Relaxed point defects in ZrSn3O8 (Cmmm)

Each is one defect in a periodic cell, named by the atoms that it adds and removes. Nearby atoms may have rearranged, and its site needn't be the most stable one. Unless it was free, the lattice is the bulk crystal's, which may come from another functional.

One interstitial Sn atom (O64Sn25Zr8, charge +3, atomic moments summing to 0.8 μB), loosely relaxed in r2SCAN:
97
Lattice="6.7923 -6.7591 -6.4351 6.7923 6.7591 -6.4351 6.7923 -6.7591 6.4351" pbc="T T T"
O 13.586 -1.317 -11.308
O 14.91 -3.287 -9.655
O 11.557 -0.113 -9.682
O 12.223 -3.256 -9.607
Sn 13.612 -0.073 -9.632
O 10.182 -4.761 -8.237
O 17.011 -4.711 -8.111
Sn 13.619 -3.361 -8.064
Sn 10.323 0.087 -8.112
O 10.206 2.09 -8.124
O 13.596 -1.316 -7.991
O 10.023 -2.079 -7.837
Zr 6.816 -6.678 -6.429
O 15.686 -6.671 -6.428
O 18.305 -6.703 -6.429
O 8.928 -6.633 -6.43
Zr 13.626 -6.623 -6.429
O 11.449 -6.326 -6.43
Zr 10.452 -3.989 -6.43
O 8.111 -3.637 -6.428
O 14.882 -3.468 -6.429
Zr 16.947 -3.48 -6.429
O 12.316 -3.404 -6.429
Sn 8.491 -1.691 -6.427
O 11.488 0.081 -6.429
O 8.871 0.257 -6.429
O 8.054 3.254 -6.43
Zr 10.165 3.297 -6.429
O 10.023 -2.077 -5.018
O 6.959 -1.303 -5.019
O 13.554 -8.067 -4.881
O 13.595 -1.315 -4.867
Sn 10.213 -6.817 -4.779
Sn 17 -6.774 -4.831
Sn 13.618 -3.359 -4.794
Sn 6.768 3.437 -4.779
O 6.774 -5.472 -4.734
O 13.605 -5.42 -4.744
O 17.011 -4.712 -4.746
Sn 6.658 -3.469 -4.745
Sn 10.323 0.089 -4.745
O 10.206 2.091 -4.734
O 10.183 -4.76 -4.623
O 6.798 1.379 -4.623
O 12.222 -3.255 -3.251
O 4.759 -0.125 -3.252
Sn 10.161 -10.066 -3.197
Sn 16.937 -10.059 -3.229
O 12.216 -10.026 -3.247
O 14.863 -10.04 -3.198
O 8.863 -6.852 -3.221
O 11.55 -6.884 -3.172
O 15.703 -6.858 -3.197
Sn 13.628 -6.839 -3.229
O 5.424 -3.268 -3.175
O 8.07 -3.283 -3.226
Sn 10.144 -3.3 -3.194
O 14.91 -3.287 -3.203
Sn 6.837 -0.08 -3.194
O 8.91 -0.097 -3.225
O 11.557 -0.112 -3.174
Sn 13.612 -0.072 -3.225
O 13.59 -5.379 -1.8
Sn 13.45 -10.226 -1.677
O 6.762 -5.428 -1.677
O 10.167 -4.719 -1.679
O 6.813 1.339 -1.679
O 10.176 -8.823 -1.556
Sn 10.154 -6.779 -1.629
Sn 6.774 -3.365 -1.591
Sn 13.559 -3.322 -1.645
Sn 3.421 -0.059 -1.646
Sn 10.207 -0.014 -1.591
O 3.396 -2.064 -1.55
O 10.217 -2.072 -1.543
O 6.762 -1.308 -1.542
O 13.584 -1.317 -1.55
O 13.751 -8.06 -1.401
O 12.286 -10.219 0.007
Zr 6.826 -6.659 0.006
O 8.892 -6.671 0.006
O 11.457 -6.735 0.005
Zr 13.322 -6.153 0.006
O 12.323 -3.811 0.006
O 8.087 -3.468 0.006
Zr 10.148 -3.515 0.006
O 5.469 -3.437 0.006
O 10.178 -8.824 1.568
Sn 10.155 -6.78 1.641
Sn 6.774 -3.365 1.603
O 3.397 -2.063 1.561
O 10.22 -2.072 1.554
O 6.762 -5.427 1.689
O 10.167 -4.72 1.69
Sn 10.161 -10.067 3.21
O 8.863 -6.853 3.232
O 6.776 -5.47 4.747

O in place of one Zr atom (O65Sn24Zr7, charge -2), loosely relaxed in r2SCAN:
96
Lattice="6.7923 -6.7591 -6.4351 6.7923 6.7591 -6.4351 6.7923 -6.7591 6.4351" pbc="T T T"
O 13.568 -1.427 -11.16
Sn 13.59 -0.162 -9.687
O 11.526 0.022 -9.667
O 10.142 -4.705 -8.081
O 16.965 -4.694 -8.109
O 10.218 -2.057 -8.051
Sn 10.204 -0.001 -8.074
O 10.207 2.063 -8.084
Sn 13.582 -3.417 -8.042
O 13.572 -1.375 -8.007
O 8.112 -3.314 -6.463
O 8.889 0.031 -6.452
O 18.219 -6.658 -6.439
Zr 17.003 -3.483 -6.44
Zr 10.184 -3.41 -6.436
O 12.272 -3.426 -6.43
O 14.894 -3.439 -6.431
O 11.479 0.017 -6.441
O 8.095 3.262 -6.43
Zr 10.157 3.346 -6.435
O 8.809 -6.5 -6.295
O 7.353 -6.074 -6.101
Sn 17.021 -6.777 -4.868
Sn 6.83 -3.315 -4.862
O 13.529 -8.099 -4.833
O 13.528 -5.467 -4.823
O 7.176 -5.45 -4.804
O 10.205 -4.698 -4.774
O 16.951 -4.705 -4.778
Sn 13.586 -3.393 -4.818
O 10.162 -2.062 -4.832
O 6.794 -1.287 -4.836
O 13.577 -1.339 -4.829
Sn 10.169 -0.004 -4.814
O 6.79 1.32 -4.778
O 10.192 2.058 -4.799
Sn 6.774 3.388 -4.814
Sn 10.186 -6.754 -4.741
O 12.221 -10.016 -3.267
O 14.922 -10.015 -3.268
O 5.479 -3.438 -3.275
Sn 10.175 -10.11 -3.22
O 8.88 -6.824 -3.163
O 11.528 -6.782 -3.188
Sn 13.603 -6.787 -3.229
O 15.671 -6.791 -3.246
O 8.119 -3.355 -3.235
Sn 10.197 -3.367 -3.214
O 12.247 -3.409 -3.237
O 14.922 -3.447 -3.249
O 11.476 -0.055 -3.247
O 4.711 -0.024 -3.204
Sn 6.787 -0.016 -3.21
O 8.851 -0.022 -3.195
O 5.441 3.305 -3.183
O 8.121 3.323 -3.189
Sn 13.552 -0.038 -3.122
Sn 13.575 -10.146 -1.652
O 6.801 -5.498 -1.695
O 13.594 -5.42 -1.674
O 13.661 -1.371 -1.681
O 10.197 -8.827 -1.584
O 13.579 -8.07 -1.601
Sn 10.193 -6.776 -1.586
O 10.163 -4.72 -1.64
Sn 6.786 -3.438 -1.644
Sn 13.588 -3.317 -1.621
O 10.173 -2.08 -1.622
O 3.344 -2.045 -1.613
O 6.727 -1.369 -1.636
Sn 3.307 0.01 -1.644
Sn 10.239 -0.007 -1.592
O 6.743 1.291 -1.617
O 12.297 -10.152 0.016
Zr 6.786 -6.75 0.025
O 8.886 -6.754 0.012
O 11.5 -6.733 0.012
Zr 13.592 -6.66 -0.027
O 12.27 -3.496 -0.011
O 5.474 -3.419 -0.031
O 8.082 -3.416 -0.022
Zr 10.204 -3.4 -0.004
O 4.567 -0.013 -0.01
Zr 6.758 -0.037 -0.01
O 8.8 -0.026 -0.015
O 10.206 -8.827 1.597
Sn 10.192 -6.773 1.62
O 6.773 -5.451 1.618
O 10.169 -4.717 1.632
Sn 6.778 -3.409 1.605
O 10.205 -2.08 1.609
O 3.347 -2.044 1.596
Sn 10.179 -10.124 3.205
O 8.861 -6.78 3.184
Sn 10.179 -3.372 3.209
O 6.765 -5.309 4.564

O in place of one Zr atom (O65Sn24Zr7, charge -4), loosely relaxed in r2SCAN:
96
Lattice="6.7923 -6.7591 -6.4351 6.7923 6.7591 -6.4351 6.7923 -6.7591 6.4351" pbc="T T T"
O 13.497 -1.397 -11.155
O 11.486 0.03 -9.622
O 16.959 -4.757 -8.152
O 10.182 -4.679 -8.088
O 10.248 -2.048 -8.06
O 13.586 -1.322 -8.06
Sn 13.638 -3.369 -8.049
Sn 10.201 0.013 -8.041
O 10.183 2.065 -8.035
O 11.547 -6.712 -6.434
Zr 17.112 -3.701 -6.388
Zr 10.207 -3.4 -6.445
O 12.32 -3.415 -6.433
O 14.949 -3.436 -6.444
O 8.149 -3.255 -6.444
O 8.887 -0.009 -6.443
O 11.501 0.008 -6.445
O 8.099 3.312 -6.433
Zr 10.159 3.398 -6.42
O 18.152 -5.747 -5.997
Sn 10.097 -6.766 -4.854
O 13.597 -8.084 -4.831
O 13.654 -5.448 -4.804
O 10.179 -4.705 -4.816
Sn 6.839 -3.41 -4.824
Sn 13.649 -3.373 -4.816
O 10.221 -2.067 -4.827
O 6.785 -1.321 -4.809
O 13.599 -1.327 -4.825
Sn 10.196 -0.006 -4.847
O 6.802 1.323 -4.804
O 10.191 2.051 -4.815
Sn 6.79 3.423 -4.817
Sn 16.929 -6.757 -4.746
O 7.011 -5.337 -4.674
O 16.703 -4.673 -4.611
O 14.966 -9.989 -3.275
Sn 6.794 -6.76 -3.347
O 12.25 -3.495 -3.268
O 8.847 -0.051 -3.256
O 11.506 -0.014 -3.314
Sn 10.205 -10.127 -3.206
O 12.27 -10.085 -3.242
O 8.888 -6.852 -3.182
O 11.5 -6.782 -3.246
Sn 13.553 -6.769 -3.222
O 15.621 -6.839 -3.17
Sn 10.203 -3.418 -3.231
O 14.909 -3.368 -3.188
Sn 3.386 -3.306 -3.182
O 5.461 -3.348 -3.209
O 8.156 -3.259 -3.181
O 4.716 -0.005 -3.191
Sn 6.775 -0.009 -3.218
O 5.47 3.279 -3.18
O 8.146 3.335 -3.215
Sn 3.426 3.396 -3.235
Sn 13.584 -0.003 -3.084
O 13.523 -1.411 -1.731
Sn 10.197 -0.068 -1.706
Sn 13.635 -10.148 -1.627
O 10.222 -8.904 -1.556
O 13.566 -8.073 -1.629
Sn 10.196 -6.854 -1.616
O 6.811 -5.449 -1.63
O 13.587 -5.44 -1.633
O 10.177 -4.764 -1.638
Sn 6.794 -3.403 -1.628
Sn 13.562 -3.345 -1.616
O 10.215 -2.122 -1.641
O 3.447 -2.048 -1.601
O 6.799 -1.331 -1.617
Sn 3.312 0.02 -1.582
O 6.854 1.314 -1.635
O 11.792 -0.058 -0.491
O 12.327 -10.018 -0.007
Zr 6.814 -6.766 0.004
O 8.905 -6.769 0.002
Zr 13.579 -6.751 0.001
O 11.499 -6.742 0.002
O 12.268 -3.503 0.003
O 5.493 -3.39 -0.002
O 8.11 -3.378 -0.007
Zr 10.211 -3.445 -0.018
O 2.133 -0.061 -0.004
O 8.943 -0.059 -0.017
Zr 6.797 0.005 -0.007
O 10.237 -8.867 1.577
Sn 10.198 -6.821 1.622
O 6.822 -5.444 1.623
O 10.174 -4.728 1.633
Sn 6.804 -3.397 1.613
O 3.431 -2.075 1.643
O 10.27 -2.044 1.58
O 8.89 -6.839 3.187
O 6.979 -5.314 4.657

O in place of one Zr atom (O65Sn24Zr7, charge -1, atomic moments summing to 0.9 μB), loosely relaxed in r2SCAN:
96
Lattice="6.7923 -6.7591 -6.4351 6.7923 6.7591 -6.4351 6.7923 -6.7591 6.4351" pbc="T T T"
O 13.576 -1.4 -11.164
Sn 13.586 -0.16 -9.657
O 11.53 0.023 -9.664
O 10.143 -4.712 -8.069
O 16.96 -4.695 -8.101
O 10.208 -2.055 -8.058
Sn 10.2 0.005 -8.073
O 10.205 2.067 -8.084
Sn 13.582 -3.416 -8.042
O 13.574 -1.372 -7.993
O 8.11 -3.324 -6.457
O 18.225 -6.68 -6.44
Zr 16.989 -3.471 -6.441
Zr 10.196 -3.383 -6.438
O 12.273 -3.42 -6.431
O 14.889 -3.436 -6.432
O 8.892 0.035 -6.447
O 11.482 0.021 -6.437
O 8.095 3.281 -6.429
Zr 10.159 3.347 -6.436
O 8.753 -6.536 -6.32
O 7.313 -6.263 -6.138
Sn 17.025 -6.777 -4.865
O 7.127 -5.504 -4.931
Sn 6.817 -3.287 -4.871
O 13.519 -8.105 -4.823
O 13.524 -5.466 -4.83
O 10.192 -4.705 -4.796
O 16.952 -4.705 -4.788
Sn 13.585 -3.393 -4.818
O 10.167 -2.058 -4.822
O 6.802 -1.27 -4.839
O 13.579 -1.339 -4.826
Sn 10.177 0.002 -4.809
O 6.797 1.335 -4.772
O 10.193 2.064 -4.797
Sn 6.775 3.399 -4.817
Sn 10.197 -6.752 -4.736
O 5.482 -3.451 -3.287
O 8.107 -3.405 -3.26
Sn 10.172 -10.115 -3.217
O 12.237 -10.079 -3.238
O 14.912 -10.055 -3.247
O 8.87 -6.797 -3.176
O 11.529 -6.776 -3.185
Sn 13.608 -6.77 -3.231
O 15.674 -6.785 -3.248
Sn 10.194 -3.379 -3.219
O 12.246 -3.402 -3.238
O 14.918 -3.431 -3.248
Sn 16.969 -3.37 -3.235
O 4.724 -0.018 -3.228
Sn 6.799 -0.008 -3.212
O 8.86 -0.017 -3.195
O 11.495 -0.025 -3.233
O 5.444 3.331 -3.188
O 8.116 3.342 -3.192
Sn 13.564 -0.057 -3.117
O 6.797 -5.498 -1.693
O 13.599 -5.406 -1.679
O 13.659 -1.357 -1.655
Sn 3.358 0.005 -1.678
Sn 13.58 -10.096 -1.634
O 10.195 -8.821 -1.595
O 13.586 -8.046 -1.603
Sn 10.191 -6.77 -1.588
O 10.164 -4.717 -1.641
Sn 6.784 -3.44 -1.648
Sn 13.586 -3.31 -1.621
O 10.157 -2.082 -1.633
O 3.361 -2.044 -1.621
O 6.728 -1.372 -1.644
Sn 10.237 -0.01 -1.589
O 6.735 1.29 -1.615
O 12.292 -10.137 0.008
Zr 6.786 -6.745 0.041
O 8.882 -6.746 0.007
O 11.502 -6.728 0.005
Zr 13.594 -6.627 -0.024
O 12.271 -3.484 -0.008
O 5.478 -3.436 -0.025
O 8.078 -3.429 -0.021
Zr 10.202 -3.391 -0.005
O 4.548 -0.013 -0.01
Zr 6.767 -0.042 -0.009
O 8.8 -0.029 -0.011
O 10.204 -8.822 1.599
Sn 10.192 -6.769 1.606
O 10.17 -4.715 1.632
Sn 6.78 -3.41 1.607
O 10.188 -2.081 1.616
O 3.357 -2.039 1.604
O 6.781 -5.459 1.671
O 8.865 -6.771 3.188
Sn 10.18 -3.379 3.211
O 6.821 -5.323 4.677

O in place of one Zr atom (O65Sn24Zr7, charge -3, atomic moments summing to 0.9 μB), loosely relaxed in r2SCAN:
96
Lattice="6.7923 -6.7591 -6.4351 6.7923 6.7591 -6.4351 6.7923 -6.7591 6.4351" pbc="T T T"
O 13.559 -1.403 -11.151
Sn 13.59 -0.012 -9.768
O 11.496 0.001 -9.587
O 10.201 -4.69 -8.09
O 17.03 -4.732 -8.082
Sn 13.601 -3.367 -8.052
O 13.598 -1.323 -8.058
O 10.201 2.057 -8.055
O 10.207 -2.056 -8.05
Sn 10.196 0 -8.026
Zr 13.602 -6.752 -6.437
O 8.938 -6.722 -6.437
O 15.809 -6.748 -6.437
Zr 17.026 -3.455 -6.422
Zr 10.17 -3.429 -6.444
O 12.293 -3.403 -6.434
O 14.912 -3.408 -6.437
O 8.111 -3.299 -6.441
O 8.881 0.009 -6.437
O 11.499 0.004 -6.438
O 8.111 3.275 -6.433
Zr 10.174 3.383 -6.429
O 18.504 -6.185 -6.006
Sn 10.114 -6.77 -4.856
O 13.648 -8.081 -4.826
O 13.638 -5.443 -4.809
O 10.21 -4.703 -4.802
Sn 6.804 -3.397 -4.82
Sn 13.601 -3.365 -4.815
O 10.194 -2.066 -4.835
O 6.788 -1.317 -4.811
O 13.599 -1.318 -4.815
Sn 10.196 -0.013 -4.848
O 6.776 1.325 -4.804
O 10.214 2.047 -4.809
Sn 6.804 3.415 -4.817
Sn 16.964 -6.749 -4.714
O 6.849 -5.347 -4.698
O 16.932 -4.683 -4.742
O 12.256 -10.042 -3.252
O 8.837 0.003 -3.267
O 11.497 -0.032 -3.289
Sn 10.203 -10.133 -3.216
O 14.944 -10.063 -3.247
O 8.884 -6.775 -3.195
O 11.503 -6.78 -3.248
Sn 13.556 -6.774 -3.22
O 15.629 -6.777 -3.172
Sn 10.194 -3.404 -3.235
O 12.252 -3.442 -3.243
O 14.932 -3.437 -3.233
Sn 3.4 -3.341 -3.201
O 5.459 -3.298 -3.194
O 8.14 -3.319 -3.206
O 4.711 -0.009 -3.191
Sn 6.765 -0.002 -3.219
O 5.464 3.301 -3.189
O 8.152 3.306 -3.193
Sn 3.412 3.385 -3.223
O 10.14 -2.08 -1.677
O 13.657 -1.409 -1.729
Sn 10.174 -0.018 -1.725
Sn 13.594 -10.172 -1.622
O 10.187 -8.839 -1.598
O 13.575 -8.086 -1.623
Sn 10.19 -6.774 -1.625
O 6.802 -5.444 -1.631
O 13.572 -5.443 -1.64
O 10.195 -4.711 -1.621
Sn 6.809 -3.396 -1.624
Sn 13.597 -3.36 -1.619
O 3.402 -2.062 -1.615
O 6.854 -1.32 -1.619
Sn 3.321 0.002 -1.584
O 6.848 1.318 -1.625
O 11.732 -0.534 -0.436
O 12.281 -10.052 0.008
Zr 6.811 -6.755 -0.002
O 8.901 -6.753 -0.002
O 11.491 -6.756 -0.002
Zr 13.574 -6.748 -0.002
O 12.283 -3.471 -0.012
O 5.501 -3.37 -0.005
O 8.119 -3.375 -0.002
Zr 10.23 -3.346 -0.017
O 4.774 -0.001 -0.002
O 10.19 -8.816 1.604
Sn 10.19 -6.756 1.621
O 6.801 -5.44 1.624
O 10.193 -4.689 1.607
Sn 6.808 -3.394 1.613
O 3.395 -2.076 1.63
O 10.234 -2.032 1.626
O 8.884 -6.756 3.19
Sn 6.797 -6.756 3.329
O 6.753 -5.353 4.699

O in place of one Zr atom (O65Sn24Zr7, charge +1, atomic moments summing to 0.8 μB), loosely relaxed in r2SCAN:
96
Lattice="6.7923 -6.7591 -6.4351 6.7923 6.7591 -6.4351 6.7923 -6.7591 6.4351" pbc="T T T"
O 13.433 -1.36 -11.19
O 11.522 0.028 -9.666
O 14.904 -3.38 -9.646
Sn 13.585 -0.123 -9.634
O 10.155 -4.726 -8.064
O 16.962 -4.727 -8.07
O 10.193 -2.062 -8.067
Sn 10.19 0.002 -8.063
O 10.188 2.064 -8.083
Sn 13.579 -3.413 -8.05
O 13.568 -1.364 -8.009
O 18.309 -6.615 -6.481
O 8.101 -3.315 -6.455
Zr 10.197 -3.383 -6.433
O 12.271 -3.421 -6.445
O 14.886 -3.424 -6.437
Zr 16.961 -3.414 -6.445
O 8.885 0.026 -6.449
O 11.482 0.016 -6.449
O 8.089 3.358 -6.433
Zr 10.166 3.365 -6.44
O 8.733 -6.549 -6.25
O 7.361 -6.365 -6.004
O 7.155 -5.524 -4.872
Sn 6.814 -3.285 -4.865
O 6.772 -1.27 -4.85
O 13.547 -8.105 -4.807
Sn 16.986 -6.796 -4.818
O 13.547 -5.466 -4.842
O 10.199 -4.707 -4.795
O 16.977 -4.745 -4.832
Sn 13.572 -3.401 -4.828
O 10.182 -2.054 -4.821
O 13.562 -1.352 -4.843
Sn 10.183 0.005 -4.832
O 6.8 1.344 -4.774
O 10.18 2.065 -4.807
Sn 6.779 3.391 -4.832
Sn 10.234 -6.754 -4.718
O 5.481 -3.467 -3.287
O 8.106 -3.392 -3.256
O 12.239 -10.113 -3.215
O 14.896 -10.136 -3.217
O 8.867 -6.828 -3.181
O 11.539 -6.762 -3.166
O 15.658 -6.782 -3.23
Sn 13.599 -6.739 -3.225
Sn 10.192 -3.372 -3.223
O 12.247 -3.391 -3.237
O 14.911 -3.38 -3.246
Sn 16.971 -3.395 -3.239
Sn 13.551 -0.114 -3.177
O 4.723 -0.008 -3.245
Sn 6.785 -0.011 -3.222
O 8.843 -0.025 -3.234
O 11.489 0.008 -3.228
O 5.455 3.359 -3.209
Sn 10.176 3.383 -3.22
O 6.802 -5.481 -1.683
O 13.606 -5.381 -1.67
O 10.149 -4.715 -1.651
Sn 3.384 -0.002 -1.696
Sn 10.162 -0.026 -1.652
Sn 13.561 -10.035 -1.617
O 10.211 -8.831 -1.61
O 13.577 -8.02 -1.609
Sn 10.185 -6.773 -1.59
Sn 6.783 -3.426 -1.641
Sn 13.569 -3.296 -1.62
O 10.178 -2.07 -1.612
O 3.369 -2.044 -1.632
O 6.746 -1.361 -1.644
O 13.553 -1.306 -1.607
O 6.764 1.285 -1.615
O 12.295 -10.215 -0.002
O 8.877 -6.766 0.006
Zr 6.781 -6.742 0.018
O 11.493 -6.727 0.002
Zr 13.589 -6.622 -0.016
O 12.262 -3.474 -0.005
O 5.476 -3.422 -0.023
O 8.073 -3.423 -0.007
Zr 10.183 -3.436 -0.006
Zr 6.771 -0.052 -0.008
O 4.558 -0.018 -0.013
O 8.865 -0.033 -0.008
O 10.216 -8.838 1.607
Sn 10.184 -6.776 1.601
O 10.158 -4.716 1.644
Sn 6.764 -3.425 1.613
O 10.195 -2.073 1.604
O 3.374 -2.04 1.614
O 6.774 -5.481 1.67
O 8.853 -6.809 3.188
Sn 10.184 -3.385 3.217
O 7.074 -5.311 4.612

O in place of one Sn atom (O65Sn23Zr8, charge -2), loosely relaxed in r2SCAN:
96
Lattice="6.7923 -6.7591 -6.4351 6.7923 6.7591 -6.4351 6.7923 -6.7591 6.4351" pbc="T T T"
O 13.558 -1.225 -11.269
O 12.252 -3.323 -9.664
O 14.879 -3.317 -9.663
O 11.528 0.046 -9.665
Sn 16.95 -3.376 -9.64
Sn 13.591 -0.043 -9.586
O 10.309 -4.712 -8.102
O 16.908 -4.714 -8.086
O 10.319 -2.023 -8.105
Sn 13.579 -3.393 -8.04
O 13.577 -1.332 -8.02
Sn 10.194 0.006 -8.05
O 10.094 2.046 -8.012
O 8.251 -3.355 -6.816
Zr 10.11 -3.357 -6.46
O 14.906 -3.399 -6.464
O 8.883 -6.686 -6.436
O 18.288 -6.7 -6.431
O 12.292 -3.377 -6.431
Zr 6.794 -0.153 -6.37
O 8.897 -0.047 -6.445
O 11.486 0.013 -6.408
O 8.058 3.44 -6.41
Zr 10.136 3.383 -6.425
Sn 13.633 -3.383 -4.855
O 13.581 -8.064 -4.808
Sn 10.179 -6.758 -4.814
Sn 16.968 -6.746 -4.812
O 13.604 -5.438 -4.818
O 10.233 -4.714 -4.822
O 16.906 -4.712 -4.788
O 10.164 -2.066 -4.779
O 13.598 -1.325 -4.804
O 6.836 -1.243 -4.778
Sn 10.156 -0.007 -4.811
O 6.764 1.386 -4.83
O 10.142 2.055 -4.799
Sn 6.747 3.418 -4.827
O 7.054 -5.373 -4.662
O 7.449 -3.938 -4.472
Sn 16.971 -10.128 -3.218
O 8.868 -6.777 -3.188
O 15.656 -6.782 -3.212
O 11.511 -6.733 -3.227
Sn 13.585 -6.712 -3.201
O 8.109 -3.72 -3.211
Sn 10.271 -3.412 -3.247
O 12.301 -3.355 -3.233
O 14.901 -3.35 -3.205
Sn 16.958 -3.362 -3.199
O 4.704 -0.016 -3.217
Sn 6.779 0.008 -3.247
O 8.86 0.022 -3.209
O 11.513 -0.025 -3.221
Sn 13.583 -0.024 -3.217
O 5.318 -3.363 -3.092
Sn 13.554 -10.113 -1.654
O 13.533 -8.054 -1.676
Sn 6.629 -3.38 -1.66
O 10.129 -2.072 -1.674
O 10.164 -8.811 -1.63
Sn 10.202 -6.773 -1.611
O 6.741 -5.453 -1.597
O 13.584 -5.413 -1.6
O 10.214 -4.702 -1.639
Sn 13.581 -3.375 -1.6
O 3.296 -2.025 -1.572
O 6.833 -1.333 -1.635
O 13.585 -1.288 -1.566
Sn 3.395 0.016 -1.62
Sn 10.176 0.007 -1.626
O 6.775 1.31 -1.643
O 12.229 -10.241 -0.189
O 8.041 -3.393 -0.068
Zr 13.593 -13.373 -0.023
Zr 10.317 -10.152 0.03
O 11.475 -6.778 0.004
Zr 6.789 -6.733 0.028
O 8.878 -6.71 -0.004
O 5.435 -3.367 0.039
Zr 10.133 -3.378 -0.011
O 12.233 -3.312 -0.019
O 4.699 -0.033 0.004
Zr 6.79 -0.024 -0.014
O 8.888 -0.041 -0.004
O 10.117 -8.804 1.625
Sn 10.185 -6.766 1.618
O 6.781 -5.432 1.637
O 10.183 -4.696 1.61
Sn 6.781 -3.366 1.598
O 3.358 -2.044 1.637
O 10.182 -2.045 1.604
O 8.851 -6.737 3.215
O 5.438 -3.377 3.167
O 8.119 -3.366 3.152
O 6.784 -5.44 4.742

O in place of one Sn atom (O65Sn23Zr8, charge -4), loosely relaxed in r2SCAN:
96
Lattice="6.7923 -6.7591 -6.4351 6.7923 6.7591 -6.4351 6.7923 -6.7591 6.4351" pbc="T T T"
O 13.597 -1.376 -11.237
Sn 10.248 -3.381 -9.644
O 11.503 0.012 -9.621
Sn 10.179 3.385 -9.619
O 10.254 -4.702 -8.06
O 10.283 -2.049 -8.088
O 13.589 -1.325 -8.067
O 16.904 -4.696 -8.046
Sn 13.603 -3.374 -8.025
Sn 10.168 -0.008 -8.032
O 10.092 2.03 -7.999
O 8.191 -3.308 -6.699
O 15.688 -6.788 -6.404
O 8.906 -6.715 -6.415
O 18.286 -6.724 -6.422
Zr 6.801 -6.615 -6.358
Zr 10.093 -3.359 -6.394
O 12.289 -3.366 -6.434
O 14.906 -3.352 -6.423
O 8.872 -0.1 -6.427
O 11.48 0.014 -6.412
O 8.112 3.371 -6.421
Zr 6.743 -0.38 -6.315
O 13.587 -8.083 -4.78
Sn 10.185 -6.753 -4.795
Sn 17.005 -6.736 -4.799
O 6.805 -5.535 -4.773
O 13.589 -5.442 -4.804
O 10.25 -4.713 -4.804
O 16.946 -4.693 -4.806
Sn 13.587 -3.389 -4.821
O 10.256 -2.045 -4.774
O 13.581 -1.339 -4.804
Sn 10.152 -0.009 -4.8
O 6.791 1.321 -4.833
O 10.179 2.049 -4.808
Sn 6.812 3.347 -4.822
O 6.954 -1.25 -4.629
Sn 6.798 -6.756 -3.224
O 8.886 -6.764 -3.182
O 11.523 -6.762 -3.209
O 15.655 -6.772 -3.217
Sn 13.589 -6.714 -3.179
Sn 10.186 -3.386 -3.189
O 12.262 -3.411 -3.205
O 14.891 -3.447 -3.192
Sn 13.584 -0.077 -3.196
O 4.71 0.007 -3.188
O 11.524 0.029 -3.215
Sn 6.808 0.061 -3.191
O 8.898 0.055 -3.164
O 5.5 3.348 -3.204
O 8.132 3.36 -3.201
Sn 10.201 3.355 -3.198
O 5.324 -3.372 -3.078
O 8.25 -3.437 -3.092
Sn 13.707 -10.187 -1.755
Sn 6.794 -3.371 -1.791
O 13.571 -8.141 -1.716
O 10.182 -8.808 -1.647
Sn 10.211 -6.756 -1.593
O 6.783 -5.46 -1.601
O 10.29 -4.721 -1.567
Sn 13.579 -3.437 -1.58
O 3.29 -2.024 -1.57
O 10.279 -2.023 -1.584
O 13.587 -1.366 -1.595
O 6.806 -1.291 -1.6
Sn 3.397 0.016 -1.596
Sn 10.209 0.026 -1.594
O 6.798 1.336 -1.578
O 13.576 -5.501 -1.541
O 12.259 -10.519 -0.363
O 8.88 -6.751 0.005
Zr 6.781 -6.738 -0.007
Zr 3.406 -3.369 -0.001
O 5.491 -3.373 -0.037
O 8.102 -3.368 -0.038
Zr 10.19 -3.36 -0.001
O 12.277 -3.38 0.021
Zr 6.803 -0.06 0.017
O 4.708 -0.036 0.025
Zr 10.262 -10.069 0.061
O 11.472 -6.729 0.052
O 12.132 -9.251 0.396
Sn 6.796 -3.395 1.535
O 6.808 -5.463 1.627
O 10.207 -4.697 1.633
O 10.237 -2.042 1.64
O 9.942 -8.772 1.714
Sn 10.169 -6.752 1.651
O 3.398 -2.059 1.652
O 5.489 -3.426 3.141
O 8.184 -3.397 3.09
O 8.852 -6.701 3.245
O 6.843 -5.48 4.75
